Relaxed point defects in EuYRh6B4 (Pmmm)

Each is one defect in a periodic cell, named by the atoms that it adds and removes. Nearby atoms may have rearranged, and its site needn't be the most stable one. Unless it was free, the lattice is the bulk crystal's, which may come from another functional.

One Y vacancy (B32Eu8Rh48Y7), relaxed in r2SCAN:
95
Lattice="6.039 -5.5022 0 0 -11.0045 0 0 -22.0089 -19.0589" pbc="T T T"
Eu 3.019 -33.013 -19.048
Eu 3.019 -27.511 -19.048
B 0 -30.262 -17.472
B 2.993 -30.262 -17.469
B 0 -24.76 -17.47
B 3.045 -24.76 -17.469
Rh 4.574 -34.386 -16.653
Rh 1.465 -28.883 -16.653
Rh 4.574 -26.139 -16.653
Rh 1.465 -20.637 -16.653
Rh 4.492 -31.608 -16.635
Rh 4.492 -28.917 -16.635
Rh 1.547 -26.105 -16.635
Rh 1.547 -23.415 -16.635
B 0 -27.486 -15.886
B 3.019 -27.511 -15.877
B 0 -22.034 -15.886
B 3.019 -22.009 -15.877
Rh 4.536 -27.565 -14.294
Rh 1.503 -27.457 -14.294
Y 0 -24.76 -14.294
Y 3.409 -24.76 -14.294
Rh 1.503 -22.063 -14.294
Rh 4.536 -21.955 -14.294
Y 2.63 -19.258 -14.294
B 3.019 -27.511 -12.711
B 0 -22.034 -12.702
B 3.019 -22.009 -12.711
B 0 -16.481 -12.702
Rh 1.547 -26.105 -11.953
Rh 1.547 -23.415 -11.953
Rh 4.492 -20.603 -11.953
Rh 4.492 -17.913 -11.953
Rh 4.574 -26.139 -11.935
Rh 4.574 -23.381 -11.935
Rh 1.465 -20.637 -11.935
Rh 1.465 -17.879 -11.935
B 3.045 -24.76 -11.119
B 0 -19.258 -11.116
B 2.993 -19.258 -11.119
B 0 -13.756 -11.118
Rh 4.531 -24.76 -9.516
Eu 3.019 -22.009 -9.54
Rh 1.508 -19.258 -9.516
Rh 4.527 -19.258 -9.526
Eu 0 -16.486 -9.515
Eu 3.019 -16.507 -9.54
Rh 1.512 -13.756 -9.526
Eu 0 -11.025 -9.515
B 0 -13.756 -7.954
B 0 -19.258 -7.938
B 3.016 -19.258 -7.946
B 3.023 -13.756 -7.946
Rh 4.524 -20.612 -7.094
Rh 1.506 -17.901 -7.09
Rh 4.524 -17.904 -7.094
Rh 1.515 -15.11 -7.094
Rh 4.533 -15.113 -7.09
Rh 1.515 -12.401 -7.094
Rh 4.533 -12.399 -7.09
Rh 1.506 -9.61 -7.09
B 0 -16.502 -6.353
B 3.019 -16.507 -6.353
B 0 -11.009 -6.353
B 3.019 -11.004 -6.353
Rh 1.51 -16.502 -4.765
Rh 4.529 -16.511 -4.765
Y 0 -13.756 -4.765
Y 3.02 -13.756 -4.765
Rh 1.51 -11.009 -4.765
Rh 4.529 -11 -4.765
Y 0 -8.253 -4.765
Y 3.019 -8.253 -4.765
B 3.019 -16.507 -3.176
B 0 -11.009 -3.177
B 3.019 -11.004 -3.176
B 0 -5.497 -3.177
Rh 4.524 -17.904 -2.435
Rh 1.515 -15.11 -2.435
Rh 4.533 -15.113 -2.44
Rh 1.515 -12.401 -2.435
Rh 4.533 -12.399 -2.44
Rh 1.506 -9.61 -2.44
Rh 4.524 -9.608 -2.435
Rh 1.506 -6.896 -2.44
B 3.023 -13.756 -1.583
B 0 -8.253 -1.591
B 3.016 -8.253 -1.583
B 0 -2.751 -1.576
Rh 4.531 -13.756 -0.014
Rh 1.508 -8.253 -0.014
Rh 4.527 -8.253 -0.003
Eu 0 -5.482 -0.014
Rh 1.512 -2.751 -0.003
Eu 0 -0.02 -0.014
